Relaxed structures: Fd-3m YRh2(111) on P63/mmc MgMoN2(0001)

2 cells of YRh2(111) on 6 of MgMoN2(0001), with [10-1] along [1-100]; the film is strained by −4.9% and −4.9% in the plane and +4.3% along its normal. The learned potential PET-MAD placed the film on the substrate, for up to three pairs of terminations. DFT then relaxed up to 6 Å on each side of the interface, with the rest of the substrate held and the rest of the film rigid, and the same atoms of each slab alone.

The interface (30 Mg, 30 Mo, 60 N, 24 Rh and 12 Y atoms), relaxed in r2SCAN+rVV10:
156
Lattice="0 5.0339 0 -8.7189 0 0 0 0 53.76" pbc="T T F"
Mg -8.714 0.036 7.159
Mg -5.808 0.036 7.159
Mg -2.902 0.036 7.159
N -7.263 4.212 8.332
N -4.357 4.212 8.332
N -1.451 4.212 8.332
N -8.717 1.663 8.399
N -5.811 1.663 8.399
N -2.904 1.663 8.399
Mo -7.265 0.851 9.641
Mo -4.359 0.851 9.641
Mo -1.452 0.851 9.641
Mo -5.812 3.339 9.573
Mo -2.906 3.339 9.573
Mo 0 3.339 9.573
N -5.812 1.691 10.921
N -2.906 1.691 10.921
N 0.001 1.691 10.921
N -7.264 4.181 10.879
N -4.358 4.181 10.879
N -1.452 4.181 10.879
Mg -7.265 2.523 12.218
Mg -4.359 2.523 12.218
Mg -1.452 2.523 12.218
Mg -8.717 5.031 12.214
Mg -5.811 5.031 12.214
Mg -2.905 5.031 12.214
N -7.266 0.839 13.558
N -4.359 0.839 13.558
N -1.453 0.839 13.558
N -5.813 3.356 13.558
N -2.906 3.356 13.558
N 0 3.356 13.558
Mo -5.813 1.678 14.85
Mo -2.906 1.678 14.85
Mo 0 1.678 14.85
Mo -7.266 4.195 14.85
Mo -4.359 4.195 14.85
Mo -1.453 4.195 14.85
N -7.266 0.839 16.143
N -4.359 0.839 16.143
N -1.453 0.839 16.143
N -5.813 3.356 16.143
N -2.906 3.356 16.143
N 0 3.356 16.143
Mg -5.813 0 17.476
Mg -2.906 0 17.476
Mg 0 0 17.476
Mg -7.266 2.517 17.476
Mg -4.359 2.517 17.476
Mg -1.453 2.517 17.476
N -5.813 1.678 18.81
N -2.906 1.678 18.81
N 0 1.678 18.81
N -7.266 4.195 18.81
N -4.359 4.195 18.81
N -1.453 4.195 18.81
Mo -7.266 0.839 20.102
Mo -4.359 0.839 20.102
Mo -1.453 0.839 20.102
Mo -5.813 3.356 20.102
Mo -2.906 3.356 20.102
Mo 0 3.356 20.102
N -5.813 1.678 21.395
N -2.906 1.678 21.395
N 0 1.678 21.395
N -7.266 4.195 21.395
N -4.359 4.195 21.395
N -1.453 4.195 21.395
Mg -5.813 0 22.729
Mg -2.906 0 22.729
Mg 0 0 22.729
Mg -7.266 2.517 22.729
Mg -4.359 2.517 22.729
Mg -1.453 2.517 22.729
N -7.266 0.839 24.062
N -4.359 0.839 24.062
N -1.453 0.839 24.062
N -5.813 3.356 24.062
N -2.906 3.356 24.062
N 0 3.356 24.062
Mo -5.813 1.678 25.355
Mo -2.906 1.678 25.355
Mo 0 1.678 25.355
Mo -7.266 4.195 25.355
Mo -4.359 4.195 25.355
Mo -1.453 4.195 25.355
N -7.266 0.839 26.647
N -4.359 0.839 26.647
N -1.453 0.839 26.647
N -5.813 3.356 26.647
N -2.906 3.356 26.647
N 0 3.356 26.647
Mg -5.812 0.003 27.979
Mg -2.909 0.003 27.979
Mg -7.265 2.514 27.974
Mg -4.361 2.517 27.983
Mg -1.458 2.514 27.974
Mg -0.002 5.033 27.97
N -5.808 1.672 29.335
N -2.913 1.674 29.336
N -0.005 1.669 29.306
N -7.26 4.199 29.304
N -4.362 4.206 29.332
N -1.468 4.199 29.306
Mo -7.282 0.836 30.614
Mo -4.356 0.839 30.639
Mo -1.446 0.831 30.62
Mo -5.817 3.359 30.606
Mo -2.908 3.36 30.61
Mo -0.006 3.358 30.573
N -8.703 1.7 31.84
N -7.308 4.135 31.849
N -5.855 1.732 31.932
N -2.875 1.673 31.924
N -4.345 4.212 31.93
N -1.458 4.181 31.852
Mg -1.325 2.551 33.101
Mg -4.304 2.531 33.183
Y -5.986 0.011 33.362
Mg -7.492 2.542 33.361
Y -2.568 0.036 33.701
Rh -0.358 1.277 35.323
Rh -0.321 3.823 35.297
Rh -4.696 1.289 35.548
Rh -2.563 2.584 35.516
Rh -4.747 3.783 35.554
Rh -6.999 0.06 35.896
Y -6.892 2.566 37.004
Y -2.443 0.05 37.087
Rh -0.995 2.569 37.652
Rh -5.301 0.045 37.811
Y -8.257 0.051 38.444
Y -3.901 2.566 38.404
Rh -3.872 0.05 39.989
Rh -6.05 1.308 39.997
Rh -1.692 1.309 39.994
Rh -8.231 2.567 39.989
Rh -6.051 3.825 39.994
Rh -1.691 3.825 39.997
Y -8.232 0.049 41.666
Y -3.872 2.566 41.666
Rh -2.42 0.051 42.239
Rh -6.78 2.568 42.239
Y -5.328 0.047 42.869
Y -0.968 2.564 42.869
Rh -0.974 0.035 44.489
Rh -7.512 1.312 44.479
Rh -3.138 1.303 44.494
Rh -5.334 2.552 44.489
Rh -7.498 3.82 44.494
Rh -3.153 3.829 44.479
Y -5.323 0.046 46.215
Y -0.964 2.563 46.215
Rh -8.227 0.055 46.629
Rh -3.867 2.572 46.629

The strained slab of Fd-3m YRh2(111) alone (24 Rh and 12 Y atoms), relaxed in r2SCAN+rVV10:
36
Lattice="0 5.0339 0 -8.7189 0 0 0 0 25.92" pbc="T T F"
Y -2.321 0.028 6.63
Y -6.675 2.546 6.63
Rh -6.661 0.057 7.918
Rh -2.301 2.571 7.919
Rh -4.457 1.291 8.246
Rh -0.092 3.796 8.239
Rh -0.15 1.236 8.293
Rh -4.504 3.765 8.286
Y -2.384 0.032 9.85
Y -6.744 2.552 9.85
Rh -5.349 0.046 10.379
Rh -0.989 2.562 10.38
Y -8.222 0.042 11.046
Y -3.863 2.558 11.046
Rh -3.895 0.046 12.634
Rh -6.073 1.305 12.642
Rh -1.715 1.305 12.639
Rh -8.254 2.563 12.634
Rh -6.074 3.822 12.639
Rh -1.714 3.822 12.642
Y -8.255 0.045 14.311
Y -3.895 2.562 14.311
Rh -2.443 0.048 14.884
Rh -6.803 2.564 14.884
Y -5.351 0.044 15.514
Y -0.991 2.561 15.514
Rh -0.997 0.032 17.134
Rh -7.535 1.308 17.124
Rh -3.161 1.299 17.139
Rh -5.357 2.549 17.134
Rh -7.521 3.816 17.139
Rh -3.176 3.825 17.124
Y -5.346 0.043 18.86
Y -0.987 2.56 18.86
Rh -8.25 0.052 19.274
Rh -3.89 2.568 19.274

The interface (30 Mg, 30 Mo, 60 N, 24 Rh and 12 Y atoms), relaxed in r2SCAN+rVV10:
156
Lattice="0 5.0339 0 -8.7189 0 0 0 0 53.76" pbc="T T F"
Mg -8.714 0.036 7.034
Mg -5.808 0.036 7.034
Mg -2.902 0.036 7.034
N -7.263 4.212 8.207
N -4.357 4.212 8.207
N -1.451 4.212 8.207
N -8.717 1.663 8.274
N -5.811 1.663 8.274
N -2.904 1.663 8.274
Mo -5.812 3.339 9.448
Mo -2.906 3.339 9.448
Mo 0 3.339 9.448
Mo -7.265 0.851 9.516
Mo -4.359 0.851 9.516
Mo -1.452 0.851 9.516
N -5.812 1.691 10.796
N -2.906 1.691 10.796
N 0.001 1.691 10.796
N -7.264 4.181 10.755
N -4.358 4.181 10.755
N -1.452 4.181 10.755
Mg -7.265 2.523 12.093
Mg -4.359 2.523 12.093
Mg -1.452 2.523 12.093
Mg -8.717 5.031 12.089
Mg -5.811 5.031 12.089
Mg -2.905 5.031 12.089
N -7.266 0.839 13.433
N -4.359 0.839 13.433
N -1.453 0.839 13.433
N -5.813 3.356 13.433
N -2.906 3.356 13.433
N 0 3.356 13.433
Mo -5.813 1.678 14.725
Mo -2.906 1.678 14.725
Mo 0 1.678 14.725
Mo -7.266 4.195 14.725
Mo -4.359 4.195 14.725
Mo -1.453 4.195 14.725
N -7.266 0.839 16.018
N -4.359 0.839 16.018
N -1.453 0.839 16.018
N -5.813 3.356 16.018
N -2.906 3.356 16.018
N 0 3.356 16.018
Mg -5.813 0 17.352
Mg -2.906 0 17.352
Mg 0 0 17.352
Mg -7.266 2.517 17.352
Mg -4.359 2.517 17.352
Mg -1.453 2.517 17.352
N -5.813 1.678 18.685
N -2.906 1.678 18.685
N 0 1.678 18.685
N -7.266 4.195 18.685
N -4.359 4.195 18.685
N -1.453 4.195 18.685
Mo -7.266 0.839 19.978
Mo -4.359 0.839 19.978
Mo -1.453 0.839 19.978
Mo -5.813 3.356 19.978
Mo -2.906 3.356 19.978
Mo 0 3.356 19.978
N -5.813 1.678 21.27
N -2.906 1.678 21.27
N 0 1.678 21.27
N -7.266 4.195 21.27
N -4.359 4.195 21.27
N -1.453 4.195 21.27
Mg -5.813 0 22.604
Mg -2.906 0 22.604
Mg 0 0 22.604
Mg -7.266 2.517 22.604
Mg -4.359 2.517 22.604
Mg -1.453 2.517 22.604
N -7.266 0.839 23.938
N -4.359 0.839 23.938
N -1.453 0.839 23.938
N -5.813 3.356 23.938
N -2.906 3.356 23.938
N 0 3.356 23.938
Mo -5.813 1.678 25.23
Mo -2.906 1.678 25.23
Mo 0 1.678 25.23
Mo -7.266 4.195 25.23
Mo -4.359 4.195 25.23
Mo -1.453 4.195 25.23
N -7.266 0.839 26.522
N -4.359 0.839 26.522
N -1.453 0.839 26.522
N -5.813 3.356 26.522
N -2.906 3.356 26.522
N 0 3.356 26.522
Mg -5.816 0.001 27.872
Mg -7.267 2.515 27.867
Mg -4.366 2.516 27.87
Mg -1.458 2.513 27.853
Mg -8.718 5.03 27.854
Mg -2.917 5.03 27.857
N -8.714 1.674 29.171
N -5.819 1.669 29.225
N -2.931 1.676 29.184
N -7.268 4.193 29.206
N -4.372 4.195 29.209
N -1.463 4.183 29.171
Mo -1.465 0.829 30.428
Mo -7.285 0.828 30.501
Mo -4.357 0.83 30.511
Mo -5.823 3.35 30.498
Mo -2.9 3.357 30.491
Mo -0.025 3.356 30.48
N -2.858 1.653 31.728
N -0.056 1.656 31.678
N -1.461 4.19 31.713
N -5.829 1.715 31.833
N -7.275 4.177 31.777
N -4.38 4.198 31.76
Mg -4.04 2.62 33.048
Mg -1.343 0.715 33.084
Mg -7.704 2.572 33.083
Y -5.843 0.027 33.288
Y -1.534 3.31 35.223
Rh -0.121 0.84 35.512
Rh -4.415 3.268 35.569
Y -3.349 0.774 36.189
Y -7.128 3.193 36.23
Rh -0.825 4.508 37.696
Rh -7.379 0.749 37.844
Rh -0.844 1.975 37.86
Rh -3.023 3.286 37.889
Rh -5.209 4.532 37.945
Rh -5.192 2.025 38.007
Y -2.994 0.75 39.506
Y -7.408 3.278 39.514
Rh -5.949 0.755 40.143
Rh -1.541 3.29 40.078
Y -0.112 0.762 40.748
Y -4.471 3.28 40.748
Rh -4.475 0.759 42.377
Rh -6.645 2.009 42.394
Rh -2.284 2.024 42.389
Rh -0.116 3.276 42.377
Rh -6.644 4.541 42.389
Rh -2.285 4.526 42.394
Y -0.112 0.76 44.08
Y -4.472 3.277 44.08
Rh -3.02 0.762 44.594
Rh -7.38 3.279 44.594
Y -5.926 0.761 45.447
Y -1.566 3.278 45.447
Rh -1.558 0.757 46.769
Rh -8.106 2.019 46.777
Rh -3.744 2.021 46.78
Rh -5.917 3.274 46.769
Rh -8.104 4.538 46.78
Rh -3.747 4.536 46.777

The strained slab of Fd-3m YRh2(111) alone (24 Rh and 12 Y atoms), relaxed in r2SCAN+rVV10:
36
Lattice="0 5.0339 0 -8.7189 0 0 0 0 25.6" pbc="T T F"
Y -5.991 0.744 6.809
Y -1.636 3.253 6.807
Rh -0.132 0.765 7.482
Rh -4.491 3.297 7.482
Y -3.1 0.722 8.248
Y -7.461 3.247 8.243
Rh -5.311 1.94 9.617
Rh -0.951 4.465 9.642
Rh -0.936 1.955 9.778
Rh -5.295 4.464 9.805
Rh -7.51 0.706 9.87
Rh -3.152 3.218 9.872
Y -3.088 0.726 11.488
Y -7.447 3.242 11.484
Rh -5.965 0.753 12.002
Rh -1.604 3.265 12.002
Y -0.162 0.741 12.657
Y -4.521 3.258 12.657
Rh -4.525 0.738 14.287
Rh -6.695 1.988 14.303
Rh -2.334 2.003 14.298
Rh -0.166 3.255 14.287
Rh -6.694 4.52 14.298
Rh -2.336 4.505 14.303
Y -0.162 0.739 15.989
Y -4.522 3.256 15.989
Rh -3.07 0.741 16.503
Rh -7.43 3.258 16.503
Y -5.976 0.74 17.356
Y -1.617 3.257 17.356
Rh -1.608 0.736 18.678
Rh -8.156 1.998 18.686
Rh -3.794 2 18.689
Rh -5.967 3.253 18.678
Rh -8.154 4.517 18.689
Rh -3.797 4.515 18.686
